Relaxed structures from a DFT study of an N vacancy near the interface of pseudomorphic Al0.5Ga0.5N on GaN(0001)

They can include metastable forms and reference structures, such as a clean host or a free molecule. Learned potentials proposed many of the starting structures, and made any amorphous part.

A periodic cell (Al40Ga120N159, charge -2, net moment 1 μB), relaxed in r2SCAN:
319
Lattice="12.7344 0 0 0 11.0283 0 0 0 25.6158" pbc="T T T"
N 3.172 1.821 0.664
N 6.358 1.828 0.724
N 9.543 1.823 0.672
N 12.729 1.807 0.695
N 1.578 4.575 0.655
N 4.77 4.591 0.711
N 7.946 4.587 0.672
N 11.121 4.595 0.695
N 0.003 7.331 0.683
N 3.171 7.335 0.732
N 6.361 7.346 0.68
N 9.547 7.344 0.725
N 1.587 10.095 0.728
N 4.764 10.099 0.684
N 7.955 10.101 0.728
N 11.139 10.088 0.681
Ga 11.134 0.9 1.344
Ga 3.164 3.663 1.34
Ga 9.536 3.663 1.337
Ga 12.717 3.657 1.313
Ga 7.948 6.42 1.348
Ga 1.592 0.913 1.36
Ga 4.752 0.912 1.357
Ga 7.956 0.916 1.359
Ga 6.359 3.673 1.355
Ga 1.581 6.386 1.384
Ga 4.772 6.427 1.362
Ga 11.148 6.425 1.358
Ga 3.18 9.176 1.369
Ga 6.353 9.181 1.352
Ga 9.552 9.182 1.362
Ga 12.729 9.163 1.361
N 12.654 3.623 3.207
N 1.589 0.915 3.304
N 4.756 0.916 3.309
N 7.949 0.912 3.305
N 11.124 0.885 3.293
N 3.186 3.664 3.259
N 6.362 3.672 3.295
N 9.521 3.66 3.281
N 1.592 6.363 3.329
N 4.777 6.435 3.301
N 7.955 6.428 3.3
N 11.148 6.428 3.301
N 0.004 9.159 3.313
N 3.178 9.176 3.311
N 6.358 9.189 3.304
N 9.547 9.178 3.309
Ga 6.353 1.838 3.94
Ga 9.547 1.828 3.938
Ga 12.716 1.833 3.932
Ga 4.754 4.59 3.936
Ga 7.948 4.587 3.945
Ga 11.128 4.576 3.916
Ga 6.362 7.349 3.949
Ga 9.558 7.337 3.946
Ga 1.59 10.107 3.95
Ga 7.955 10.103 3.942
Ga 3.166 1.872 3.969
Ga 0.033 7.304 3.98
Ga 3.164 7.322 3.965
Ga 4.761 10.111 3.954
Ga 11.149 10.085 3.952
Ga 1.518 4.465 4.102
N 6.369 1.849 5.896
N 9.547 1.827 5.893
N 12.711 1.842 5.882
N 3.157 1.967 5.922
N 4.862 4.635 5.873
N 7.968 4.6 5.897
N 11.078 4.605 5.859
N 0.089 7.288 5.93
N 3.216 7.4 5.903
N 6.393 7.383 5.901
N 9.575 7.354 5.9
N 1.6 10.141 5.904
N 7.968 10.115 5.898
N 11.163 10.085 5.904
N 4.775 10.164 5.907
Ga 0.102 3.813 6.343
Ga 7.954 0.923 6.526
Ga 11.156 0.918 6.523
Ga 1.587 0.98 6.518
Ga 4.737 0.995 6.528
Ga 6.378 3.688 6.527
Ga 9.555 3.672 6.522
Ga 3.09 3.989 6.503
Ga 7.977 6.438 6.522
Ga 11.189 6.417 6.52
Ga 4.787 6.456 6.52
Ga 0.041 9.149 6.527
Ga 3.186 9.211 6.53
Ga 6.362 9.219 6.527
Ga 9.563 9.187 6.528
Ga 1.74 6.202 6.622
N 1.593 0.929 8.49
N 4.779 0.937 8.491
N 7.959 0.928 8.492
N 11.141 0.923 8.486
N 0.013 3.686 8.458
N 3.196 3.685 8.526
N 6.376 3.688 8.496
N 9.555 3.681 8.487
N 7.966 6.442 8.487
N 11.149 6.441 8.492
N 4.787 6.45 8.497
N 0.003 9.201 8.491
N 3.193 9.212 8.499
N 6.372 9.205 8.49
N 9.553 9.196 8.493
N 1.602 6.479 8.606
Ga 9.558 1.847 9.109
Ga 0.002 1.868 9.088
Ga 3.183 1.863 9.105
Ga 6.366 1.852 9.115
Ga 1.594 4.608 9.107
Ga 4.772 4.606 9.115
Ga 7.969 4.603 9.111
Ga 11.17 4.591 9.089
Ga 0.004 7.367 9.128
Ga 3.198 7.375 9.139
Ga 6.375 7.363 9.111
Ga 9.561 7.353 9.111
Ga 1.593 10.124 9.111
Ga 4.78 10.131 9.11
Ga 7.963 10.118 9.115
Ga 11.151 10.119 9.107
N 3.188 1.841 11.085
N 6.368 1.845 11.085
N 9.554 1.845 11.076
N 12.733 1.841 11.077
N 1.594 4.6 11.095
N 4.782 4.605 11.093
N 7.966 4.604 11.078
N 11.142 4.6 11.076
N 3.198 7.367 11.11
N 6.378 7.363 11.079
N 9.55 7.357 11.082
N 12.727 7.367 11.101
N 1.591 10.115 11.085
N 4.784 10.122 11.079
N 7.96 10.116 11.083
N 11.146 10.118 11.075
Ga 1.592 0.929 11.696
Ga 4.774 0.928 11.711
Ga 7.963 0.928 11.699
Ga 11.146 0.926 11.704
Ga 0.003 3.682 11.692
Ga 3.183 3.682 11.703
Ga 6.372 3.686 11.7
Ga 9.556 3.683 11.704
Ga 1.593 6.44 11.698
Ga 4.786 6.442 11.708
Ga 7.962 6.439 11.709
Ga 11.144 6.436 11.701
Ga -0.001 9.199 11.715
Ga 3.189 9.205 11.706
Ga 6.368 9.197 11.71
Ga 9.556 9.197 11.697
N 1.623 0.942 13.663
N 4.747 0.905 13.688
N 7.992 0.941 13.661
N 11.111 0.904 13.684
N 0.03 3.697 13.662
N 3.156 3.662 13.687
N 6.402 3.698 13.663
N 9.52 3.661 13.684
N 1.562 6.421 13.686
N 7.929 6.419 13.687
N 4.812 6.456 13.671
N 11.172 6.454 13.666
N 3.217 9.218 13.668
N 6.338 9.176 13.687
N 9.584 9.212 13.66
N 12.704 9.18 13.691
Ga 0.001 1.843 14.266
Al 3.185 1.843 14.256
Ga 6.37 1.843 14.269
Al 9.552 1.842 14.256
Al 1.593 4.6 14.25
Ga 4.778 4.598 14.268
Al 7.962 4.598 14.258
Ga 11.145 4.598 14.268
Al 0.002 7.356 14.254
Ga 3.185 7.357 14.266
Al 6.37 7.356 14.261
Ga 9.553 7.356 14.269
Ga 1.593 10.117 14.271
Al 4.778 10.115 14.261
Ga 7.962 10.114 14.268
Al 11.143 10.114 14.258
N 3.15 1.819 16.157
N 9.517 1.82 16.157
N 0.029 1.855 16.233
N 6.397 1.856 16.234
N 1.558 4.577 16.154
N 4.806 4.613 16.234
N 7.926 4.577 16.158
N 11.171 4.613 16.234
N 6.335 7.335 16.16
N 12.7 7.334 16.156
N 3.213 7.371 16.233
N 9.579 7.371 16.234
N 1.621 10.127 16.235
N 4.744 10.091 16.16
N 7.989 10.128 16.233
N 11.108 10.091 16.158
Al 1.595 0.922 16.792
Ga 4.767 0.916 16.797
Al 7.963 0.922 16.793
Ga 11.134 0.915 16.796
Al 0.004 3.679 16.79
Ga 3.175 3.673 16.794
Al 6.371 3.679 16.793
Ga 9.542 3.672 16.797
Ga 1.584 6.429 16.793
Al 4.779 6.437 16.792
Ga 7.951 6.429 16.798
Al 11.146 6.436 16.791
Al 3.187 9.193 16.793
Ga 6.36 9.187 16.799
Al 9.554 9.194 16.794
Ga 12.726 9.186 16.795
N 1.625 0.937 18.687
N 7.991 0.936 18.688
N 0.033 3.694 18.686
N 6.4 3.694 18.688
N 4.809 6.452 18.687
N 11.175 6.452 18.686
N 3.217 9.208 18.688
N 9.583 9.209 18.688
N 4.742 0.897 18.758
N 11.107 0.897 18.758
N 3.149 3.655 18.756
N 9.516 3.655 18.758
N 1.558 6.412 18.756
N 7.924 6.412 18.759
N 6.333 9.17 18.76
N 12.7 9.169 18.757
Ga 0.005 1.839 19.326
Al 3.177 1.833 19.325
Ga 6.372 1.84 19.329
Al 9.543 1.832 19.327
Al 1.585 4.59 19.325
Ga 4.78 4.598 19.327
Al 7.952 4.59 19.327
Ga 11.148 4.597 19.326
Al 6.36 7.347 19.329
Al 12.728 7.347 19.325
Ga 3.189 7.354 19.328
Ga 9.556 7.354 19.329
Ga 1.597 10.11 19.328
Al 4.768 10.103 19.329
Ga 7.964 10.111 19.331
Al 11.136 10.103 19.327
N 3.145 1.811 21.214
N 9.509 1.81 21.215
N 1.552 4.569 21.213
N 7.918 4.57 21.216
N 6.327 7.327 21.218
N 12.695 7.326 21.214
N 4.735 10.082 21.219
N 11.103 10.08 21.217
N 0.027 1.848 21.284
N 6.394 1.85 21.287
N 4.803 4.609 21.286
N 11.169 4.609 21.285
N 3.211 7.365 21.286
N 9.578 7.366 21.287
N 1.62 10.119 21.286
N 7.986 10.122 21.29
Al 1.593 0.913 21.858
Ga 4.762 0.907 21.863
Al 7.958 0.916 21.865
Ga 11.128 0.905 21.86
Al 0 3.672 21.858
Ga 3.17 3.664 21.859
Al 6.367 3.673 21.863
Ga 9.535 3.664 21.859
Ga 1.579 6.423 21.861
Al 4.775 6.431 21.865
Ga 7.945 6.423 21.864
Al 11.144 6.432 21.861
Al 3.184 9.185 21.867
Ga 6.353 9.18 21.867
Al 9.551 9.187 21.866
Ga 12.722 9.177 21.866
N 1.625 0.926 23.744
N 0.027 3.686 23.744
N 11.175 6.452 23.748
N 4.736 0.888 23.814
N 7.987 0.931 23.754
N 11.098 0.884 23.81
N 3.144 3.646 23.808
N 9.506 3.645 23.808
N 6.397 3.688 23.75
N 1.552 6.404 23.81
N 4.805 6.449 23.753
N 7.919 6.406 23.816
N 3.214 9.2 23.758
N 6.327 9.163 23.82
N 9.581 9.203 23.756
N 12.696 9.159 23.818
Ga 0 1.823 24.38
Al 3.173 1.825 24.396
Ga 6.364 1.832 24.397
Al 9.542 1.826 24.398
Al 1.582 4.583 24.392
Ga 4.774 4.592 24.392
Al 7.948 4.585 24.399
Ga 11.136 4.593 24.38
Ga 3.179 7.343 24.406
Al 6.357 7.343 24.405
Ga 9.552 7.346 24.398
Al 12.731 7.338 24.409
Ga 1.592 10.102 24.402
Al 4.765 10.099 24.409
Ga 7.959 10.104 24.4
Al 11.136 10.095 24.406

A periodic cell (Al40Ga120N159, charge -1), relaxed in r2SCAN:
319
Lattice="12.7344 0 0 0 11.0283 0 0 0 25.6158" pbc="T T T"
N 12.709 7.387 0.648
N 0.004 1.876 0.739
N 3.179 1.873 0.691
N 6.37 1.863 0.735
N 9.547 1.861 0.689
N 1.59 4.63 0.668
N 4.769 4.611 0.736
N 7.957 4.609 0.694
N 11.154 4.61 0.738
N 3.207 7.389 0.692
N 6.368 7.368 0.682
N 9.55 7.37 0.728
N 1.593 10.136 0.716
N 4.779 10.138 0.677
N 7.96 10.129 0.73
N 11.135 10.138 0.677
Ga 4.767 0.944 1.347
Ga 11.14 0.944 1.348
Ga 7.953 6.447 1.349
Ga 1.586 6.487 1.277
Ga 3.192 9.222 1.341
Ga 6.359 9.205 1.344
Ga 12.725 9.215 1.33
Ga 1.597 0.947 1.359
Ga 7.964 0.942 1.362
Ga 0.03 3.719 1.394
Ga 3.155 3.712 1.378
Ga 6.365 3.702 1.374
Ga 9.553 3.695 1.363
Ga 4.779 6.452 1.353
Ga 11.149 6.452 1.355
Ga 9.558 9.212 1.357
N 1.589 6.581 3.176
N 1.593 0.941 3.302
N 7.96 0.935 3.314
N 4.77 0.951 3.299
N 11.143 0.951 3.3
N 3.129 3.727 3.34
N 6.354 3.701 3.329
N 9.564 3.698 3.322
N 4.776 6.443 3.302
N 7.957 6.443 3.303
N 11.144 6.442 3.303
N 3.197 9.241 3.286
N 6.363 9.201 3.3
N 9.553 9.203 3.308
N 12.719 9.239 3.28
N 0.059 3.732 3.353
Ga 6.362 1.855 3.946
Ga 3.191 7.4 3.901
Ga 6.362 7.357 3.943
Ga 9.554 7.356 3.94
Ga 12.726 7.401 3.905
Ga 1.59 10.13 3.928
Ga 4.779 10.14 3.942
Ga 7.957 10.117 3.941
Ga 11.139 10.139 3.943
Ga 0.012 1.872 3.951
Ga 3.17 1.873 3.952
Ga 9.554 1.856 3.95
Ga 4.733 4.603 3.979
Ga 7.96 4.605 3.956
Ga 11.184 4.603 3.98
Ga 1.599 4.82 4.064
N 3.192 1.763 5.892
N 6.366 1.83 5.901
N 9.548 1.829 5.904
N 12.719 1.757 5.891
N 4.649 4.542 5.935
N 11.264 4.542 5.936
N 7.958 4.569 5.911
N 6.361 7.319 5.898
N 9.555 7.317 5.896
N 3.212 7.382 5.856
N 12.709 7.375 5.859
N 1.59 10.08 5.882
N 4.789 10.098 5.895
N 7.957 10.094 5.898
N 11.127 10.092 5.896
Ga 1.596 6.323 6.25
Ga 1.589 0.877 6.524
Ga 4.782 0.902 6.533
Ga 7.956 0.912 6.531
Ga 11.132 0.897 6.534
Ga 6.313 3.668 6.532
Ga 9.602 3.667 6.533
Ga 4.743 6.397 6.516
Ga 7.958 6.41 6.53
Ga 11.172 6.396 6.518
Ga 3.185 9.181 6.519
Ga 6.364 9.163 6.523
Ga 9.55 9.161 6.524
Ga 12.732 9.177 6.519
Ga 0.253 3.571 6.61
Ga 2.918 3.577 6.604
N 1.591 6.359 8.352
N 1.589 0.887 8.496
N 4.776 0.889 8.494
N 7.956 0.899 8.492
N 11.137 0.887 8.495
N 6.365 3.655 8.492
N 9.547 3.654 8.49
N 4.775 6.407 8.481
N 7.957 6.412 8.489
N 11.138 6.406 8.482
N 0 9.161 8.479
N 3.179 9.162 8.481
N 6.367 9.166 8.483
N 9.546 9.165 8.486
N 3.199 3.635 8.566
N 12.71 3.632 8.575
Ga 3.184 1.8 9.138
Ga 6.361 1.817 9.12
Ga 9.552 1.818 9.118
Ga 12.728 1.796 9.143
Ga 1.589 4.564 9.115
Ga 4.774 4.571 9.121
Ga 7.957 4.572 9.109
Ga 11.135 4.57 9.124
Ga 0.027 7.302 9.056
Ga 3.154 7.301 9.058
Ga 6.361 7.329 9.109
Ga 9.553 7.327 9.112
Ga 1.589 10.078 9.114
Ga 4.773 10.078 9.113
Ga 7.956 10.087 9.114
Ga 11.143 10.077 9.113
N 0.009 7.326 11.04
N 3.17 7.324 11.045
N 3.183 1.808 11.096
N 6.362 1.818 11.085
N 9.551 1.82 11.079
N 12.73 1.805 11.104
N 1.591 4.582 11.085
N 4.777 4.578 11.091
N 7.959 4.577 11.073
N 11.131 4.578 11.093
N 6.367 7.335 11.072
N 9.547 7.332 11.078
N 1.587 10.083 11.079
N 4.776 10.087 11.074
N 7.954 10.09 11.079
N 11.142 10.086 11.074
Ga 1.591 0.891 11.715
Ga 4.773 0.894 11.718
Ga 7.958 0.902 11.703
Ga 11.136 0.893 11.719
Ga 3.18 3.656 11.707
Ga 6.367 3.661 11.705
Ga 9.545 3.658 11.717
Ga 12.732 3.658 11.696
Ga 1.588 6.413 11.708
Ga 4.768 6.419 11.691
Ga 7.955 6.413 11.708
Ga 11.149 6.419 11.692
Ga 3.182 9.16 11.688
Ga 6.364 9.169 11.71
Ga 9.549 9.171 11.7
Ga 12.732 9.158 11.698
N 1.622 0.92 13.67
N 4.745 0.886 13.688
N 7.989 0.925 13.661
N 11.107 0.886 13.689
N 3.151 3.645 13.684
N 9.516 3.645 13.688
N 0.029 3.681 13.66
N 6.398 3.682 13.663
N 1.559 6.405 13.682
N 4.803 6.442 13.654
N 7.926 6.403 13.681
N 11.175 6.443 13.655
N 3.214 9.193 13.651
N 6.335 9.16 13.682
N 9.58 9.196 13.658
N 12.701 9.156 13.675
Al 3.183 1.826 14.261
Ga 6.367 1.827 14.274
Al 9.549 1.826 14.263
Ga 12.733 1.827 14.272
Al 1.591 4.583 14.256
Ga 4.774 4.586 14.268
Al 7.958 4.584 14.262
Ga 11.143 4.586 14.268
Al -0.001 7.341 14.26
Ga 3.183 7.341 14.271
Al 6.365 7.341 14.257
Ga 9.551 7.341 14.269
Ga 1.592 10.092 14.269
Al 4.773 10.095 14.258
Ga 7.959 10.098 14.272
Al 11.142 10.095 14.259
N 3.151 1.814 16.159
N 9.516 1.813 16.16
N 0.028 1.85 16.234
N 6.396 1.85 16.236
N 1.558 4.571 16.156
N 4.804 4.608 16.232
N 7.925 4.571 16.159
N 11.171 4.608 16.232
N 6.333 7.327 16.156
N 12.7 7.328 16.158
N 3.212 7.364 16.233
N 9.579 7.364 16.232
N 1.62 10.119 16.233
N 4.741 10.083 16.157
N 7.987 10.121 16.234
N 11.109 10.083 16.157
Al 1.595 0.917 16.794
Ga 4.767 0.909 16.8
Al 7.962 0.917 16.799
Ga 11.133 0.909 16.8
Al 0.003 3.675 16.794
Ga 3.175 3.668 16.798
Al 6.37 3.675 16.796
Ga 9.542 3.667 16.8
Ga 1.583 6.423 16.799
Al 4.779 6.431 16.795
Ga 7.95 6.424 16.8
Al 11.145 6.431 16.795
Al 3.187 9.188 16.797
Ga 6.358 9.181 16.8
Al 9.554 9.188 16.796
Ga 12.726 9.181 16.801
N 1.626 0.942 18.689
N 7.993 0.941 18.693
N 0.034 3.699 18.689
N 6.402 3.698 18.691
N 4.811 6.455 18.69
N 11.176 6.455 18.69
N 3.219 9.213 18.691
N 9.585 9.213 18.691
N 4.743 0.903 18.761
N 11.109 0.903 18.761
N 3.151 3.66 18.759
N 9.517 3.659 18.761
N 1.559 6.417 18.76
N 7.926 6.416 18.761
N 6.335 9.174 18.76
N 12.7 9.175 18.761
Ga 0.007 1.845 19.331
Al 3.178 1.839 19.329
Ga 6.374 1.846 19.334
Al 9.545 1.839 19.333
Al 1.586 4.595 19.329
Ga 4.782 4.601 19.331
Al 7.954 4.595 19.332
Ga 11.149 4.601 19.331
Ga 3.191 7.359 19.33
Al 6.363 7.353 19.33
Ga 9.557 7.359 19.332
Al 12.728 7.353 19.329
Ga 1.599 10.118 19.33
Al 4.771 10.111 19.33
Ga 7.966 10.117 19.333
Al 11.136 10.111 19.331
N 3.148 1.827 21.221
N 9.514 1.828 21.225
N 1.556 4.583 21.22
N 7.923 4.583 21.224
N 6.333 7.341 21.221
N 12.696 7.341 21.22
N 4.742 10.101 21.221
N 11.104 10.101 21.221
N 0.031 1.866 21.291
N 6.398 1.866 21.295
N 4.807 4.621 21.29
N 11.172 4.621 21.29
N 3.216 7.381 21.29
N 9.58 7.38 21.292
N 1.623 10.14 21.289
N 7.99 10.138 21.294
Al 1.596 0.935 21.868
Ga 4.765 0.926 21.868
Al 7.963 0.932 21.87
Ga 11.133 0.926 21.868
Al 0.003 3.689 21.865
Ga 3.175 3.681 21.864
Al 6.371 3.689 21.87
Ga 9.541 3.681 21.87
Ga 1.582 6.439 21.86
Al 4.782 6.444 21.863
Ga 7.949 6.437 21.868
Al 11.144 6.444 21.863
Al 3.189 9.207 21.86
Ga 6.358 9.195 21.866
Al 9.554 9.203 21.867
Ga 12.724 9.199 21.858
N 3.222 9.236 23.748
N 4.74 0.921 23.825
N 11.108 0.921 23.825
N 1.627 0.963 23.76
N 7.995 0.956 23.763
N 0.035 3.715 23.755
N 3.149 3.674 23.818
N 6.403 3.713 23.764
N 9.517 3.673 23.827
N 1.557 6.434 23.814
N 7.925 6.426 23.824
N 4.817 6.465 23.752
N 11.173 6.465 23.752
N 6.333 9.185 23.821
N 9.586 9.226 23.759
N 12.697 9.194 23.81
Ga 0.006 1.866 24.406
Al 3.179 1.86 24.411
Ga 6.373 1.86 24.403
Al 9.547 1.855 24.41
Al 1.588 4.612 24.396
Ga 4.777 4.612 24.403
Al 7.956 4.607 24.412
Ga 11.152 4.612 24.404
Ga 3.198 7.378 24.373
Al 6.365 7.365 24.403
Ga 9.556 7.37 24.397
Al 12.722 7.373 24.382
Ga 1.596 10.133 24.387
Al 4.774 10.128 24.4
Ga 7.964 10.128 24.398
Al 11.137 10.128 24.4

A periodic cell (Al40Ga120N159, charge -1), relaxed in r2SCAN:
319
Lattice="12.7344 0 0 0 11.0283 0 0 0 25.6158" pbc="T T T"
N 3.16 1.839 0.689
N 6.345 1.829 0.731
N 9.528 1.821 0.671
N 12.716 1.799 0.695
N 1.558 4.575 0.668
N 4.741 4.584 0.739
N 7.926 4.585 0.676
N 11.101 4.594 0.693
N 3.158 7.333 0.742
N 6.347 7.345 0.684
N 9.535 7.341 0.725
N 12.728 7.329 0.689
N 1.578 10.095 0.731
N 4.753 10.104 0.689
N 7.944 10.1 0.728
N 11.129 10.081 0.679
Ga 11.116 0.892 1.331
Ga 12.69 3.649 1.29
Ga 9.517 3.66 1.329
Ga 7.936 6.42 1.344
Ga 6.342 9.182 1.349
Ga 1.581 0.91 1.356
Ga 4.741 0.915 1.358
Ga 7.943 0.913 1.354
Ga 3.13 3.674 1.379
Ga 6.342 3.672 1.359
Ga 1.567 6.387 1.383
Ga 4.763 6.427 1.365
Ga 11.136 6.424 1.352
Ga 3.171 9.177 1.365
Ga 9.54 9.179 1.356
Ga 12.719 9.162 1.356
N 12.607 3.598 3.187
N 1.582 0.91 3.304
N 4.737 0.929 3.316
N 7.933 0.911 3.304
N 11.103 0.87 3.282
N 3.107 3.698 3.341
N 6.331 3.674 3.305
N 9.495 3.656 3.279
N 1.581 6.353 3.346
N 4.771 6.433 3.309
N 7.945 6.425 3.299
N 11.141 6.424 3.301
N 3.172 9.175 3.311
N 6.347 9.192 3.304
N 9.536 9.173 3.306
N 12.732 9.152 3.316
Ga 6.343 1.838 3.942
Ga 9.533 1.822 3.93
Ga 12.693 1.799 3.902
Ga 7.927 4.587 3.941
Ga 11.094 4.573 3.9
Ga 9.549 7.335 3.938
Ga 6.359 7.353 3.945
Ga 1.585 10.101 3.945
Ga 7.948 10.102 3.938
Ga 11.138 10.073 3.945
Ga 3.148 1.874 3.982
Ga 4.734 4.596 3.951
Ga 0.022 7.304 3.98
Ga 3.167 7.328 3.955
Ga 4.755 10.117 3.951
Ga 1.402 4.477 4.069
N 9.551 1.823 5.885
N 12.708 1.79 5.856
N 6.37 1.853 5.898
N 3.149 1.987 5.937
N 4.845 4.635 5.892
N 7.974 4.599 5.894
N 11.107 4.593 5.854
N 0.12 7.259 5.936
N 9.588 7.346 5.894
N 3.257 7.417 5.895
N 6.409 7.386 5.899
N 1.609 10.13 5.9
N 7.975 10.114 5.894
N 11.17 10.065 5.899
N 4.781 10.175 5.905
Ga 0.093 3.718 6.252
Ga 7.956 0.923 6.525
Ga 11.146 0.894 6.516
Ga 1.594 0.961 6.518
Ga 4.744 1.002 6.533
Ga 6.384 3.689 6.532
Ga 9.563 3.666 6.517
Ga 7.99 6.438 6.523
Ga 11.197 6.415 6.515
Ga 4.82 6.465 6.529
Ga 0.051 9.139 6.527
Ga 3.202 9.225 6.534
Ga 6.37 9.224 6.527
Ga 9.565 9.179 6.527
Ga 3.132 3.965 6.601
Ga 1.819 6.267 6.606
N 0.062 3.709 8.354
N 1.609 0.931 8.482
N 4.79 0.938 8.491
N 7.971 0.929 8.487
N 11.157 0.93 8.474
N 6.394 3.69 8.496
N 9.577 3.681 8.476
N 7.981 6.443 8.484
N 11.166 6.444 8.479
N 4.803 6.452 8.498
N 0.017 9.201 8.485
N 3.204 9.212 8.498
N 6.383 9.207 8.487
N 9.566 9.198 8.489
N 3.226 3.685 8.564
N 1.619 6.474 8.569
Ga 9.569 1.847 9.105
Ga 0.021 1.882 9.056
Ga 3.2 1.853 9.119
Ga 6.38 1.853 9.12
Ga 1.617 4.614 9.114
Ga 4.807 4.614 9.14
Ga 7.991 4.605 9.111
Ga 11.197 4.592 9.057
Ga 0.02 7.367 9.119
Ga 3.214 7.378 9.142
Ga 6.393 7.367 9.116
Ga 9.575 7.355 9.111
Ga 1.603 10.125 9.114
Ga 4.793 10.132 9.115
Ga 7.975 10.119 9.116
Ga 11.164 10.122 9.105
N 0.01 1.857 11.043
N 11.165 4.597 11.043
N 3.198 1.843 11.086
N 6.379 1.847 11.084
N 9.565 1.847 11.066
N 1.604 4.604 11.085
N 4.798 4.609 11.102
N 7.981 4.606 11.073
N 0.01 7.367 11.085
N 3.206 7.368 11.103
N 6.39 7.365 11.078
N 9.565 7.358 11.076
N 1.6 10.119 11.08
N 4.794 10.123 11.078
N 7.972 10.117 11.079
N 11.158 10.121 11.068
Ga 1.597 0.934 11.691
Ga 4.786 0.928 11.717
Ga 7.975 0.929 11.7
Ga 11.159 0.932 11.694
Ga 0.015 3.685 11.696
Ga 3.196 3.684 11.707
Ga 6.39 3.686 11.707
Ga 9.574 3.685 11.696
Ga 1.603 6.443 11.706
Ga 4.798 6.448 11.715
Ga 7.975 6.441 11.711
Ga 11.159 6.433 11.69
Ga 0.009 9.199 11.712
Ga 3.198 9.208 11.708
Ga 6.38 9.2 11.714
Ga 9.568 9.199 11.697
N 1.627 0.945 13.654
N 4.754 0.907 13.688
N 8 0.943 13.658
N 11.121 0.908 13.671
N 0.038 3.699 13.656
N 3.162 3.664 13.684
N 6.411 3.699 13.664
N 9.531 3.664 13.673
N 1.57 6.422 13.683
N 7.937 6.421 13.683
N 4.819 6.46 13.671
N 11.182 6.452 13.653
N 3.223 9.219 13.665
N 6.345 9.179 13.686
N 9.591 9.214 13.656
N 12.71 9.179 13.684
Ga 0.007 1.845 14.269
Al 3.189 1.844 14.256
Ga 6.378 1.844 14.273
Al 9.561 1.844 14.253
Al 1.6 4.601 14.255
Ga 4.785 4.601 14.272
Al 7.971 4.6 14.258
Ga 11.152 4.6 14.269
Al 0.007 7.356 14.255
Ga 3.191 7.36 14.271
Al 6.378 7.359 14.265
Ga 9.562 7.357 14.268
Ga 1.599 10.119 14.27
Al 4.784 10.116 14.264
Ga 7.97 10.115 14.27
Al 11.15 10.117 14.255
N 3.152 1.82 16.156
N 9.521 1.821 16.153
N 0.032 1.857 16.232
N 6.4 1.857 16.234
N 1.561 4.578 16.155
N 4.808 4.614 16.234
N 7.93 4.578 16.157
N 11.175 4.614 16.232
N 6.339 7.336 16.161
N 12.703 7.335 16.154
N 3.216 7.372 16.234
N 9.584 7.372 16.231
N 1.624 10.129 16.233
N 4.746 10.092 16.161
N 7.992 10.129 16.232
N 11.111 10.094 16.154
Al 1.597 0.923 16.795
Ga 4.769 0.917 16.8
Al 7.966 0.923 16.794
Ga 11.136 0.916 16.799
Al 0.006 3.68 16.794
Ga 3.177 3.673 16.798
Al 6.374 3.681 16.795
Ga 9.546 3.673 16.799
Ga 1.586 6.43 16.798
Al 4.782 6.438 16.796
Ga 7.955 6.43 16.801
Al 11.149 6.437 16.794
Al 3.189 9.195 16.796
Ga 6.362 9.188 16.803
Al 9.557 9.195 16.794
Ga 12.728 9.188 16.797
N 1.624 0.937 18.69
N 7.99 0.937 18.689
N 0.031 3.694 18.689
N 6.398 3.695 18.69
N 4.807 6.452 18.691
N 11.174 6.452 18.689
N 3.216 9.209 18.691
N 9.582 9.209 18.689
N 4.74 0.899 18.761
N 11.107 0.898 18.759
N 3.148 3.656 18.759
N 9.514 3.655 18.76
N 1.557 6.413 18.759
N 7.923 6.413 18.761
N 6.332 9.17 18.763
N 12.699 9.17 18.758
Ga 0.004 1.84 19.33
Al 3.175 1.833 19.33
Ga 6.37 1.841 19.332
Al 9.541 1.832 19.328
Al 1.583 4.59 19.329
Ga 4.779 4.598 19.331
Al 7.949 4.59 19.33
Ga 11.146 4.598 19.329
Al 6.358 7.347 19.332
Al 12.727 7.347 19.328
Ga 3.188 7.355 19.332
Ga 9.554 7.355 19.33
Ga 1.596 10.111 19.331
Al 4.766 10.105 19.333
Ga 7.963 10.112 19.332
Al 11.134 10.103 19.329
N 3.139 1.812 21.22
N 9.504 1.81 21.218
N 1.546 4.569 21.219
N 7.91 4.569 21.221
N 6.321 7.326 21.224
N 12.691 7.326 21.218
N 4.73 10.083 21.225
N 11.098 10.079 21.219
N 0.022 1.848 21.29
N 6.387 1.851 21.293
N 4.796 4.609 21.292
N 11.163 4.608 21.289
N 3.207 7.365 21.293
N 9.572 7.365 21.29
N 1.615 10.12 21.292
N 7.98 10.122 21.292
Al 1.589 0.914 21.863
Ga 4.755 0.908 21.869
Al 7.951 0.915 21.865
Ga 11.121 0.904 21.859
Ga 3.164 3.665 21.864
Al 6.358 3.673 21.867
Ga 9.528 3.664 21.859
Al 12.728 3.672 21.861
Ga 1.573 6.422 21.864
Al 4.769 6.429 21.871
Ga 7.939 6.423 21.865
Al 11.138 6.433 21.861
Al 3.179 9.185 21.871
Ga 6.347 9.18 21.868
Al 9.545 9.187 21.865
Ga 12.717 9.177 21.866
N 1.62 0.927 23.753
N 4.723 0.891 23.825
N 7.976 0.93 23.757
N 11.088 0.883 23.812
N 3.132 3.647 23.818
N 9.493 3.645 23.811
N 0.017 3.685 23.751
N 6.381 3.689 23.761
N 1.544 6.403 23.818
N 4.794 6.445 23.765
N 7.909 6.406 23.82
N 11.166 6.452 23.751
N 3.207 9.198 23.765
N 6.317 9.163 23.825
N 9.571 9.201 23.757
N 12.689 9.158 23.822
Al 3.164 1.832 24.408
Ga 6.354 1.832 24.399
Al 9.53 1.825 24.394
Ga 12.724 1.82 24.375
Al 1.571 4.583 24.396
Ga 4.757 4.588 24.406
Al 7.934 4.585 24.399
Ga 11.123 4.593 24.374
Ga 3.169 7.342 24.408
Al 6.348 7.342 24.406
Ga 9.542 7.346 24.394
Al 12.722 7.337 24.408
Ga 1.584 10.101 24.4
Al 4.756 10.1 24.409
Ga 7.949 10.103 24.396
Al 11.127 10.092 24.401
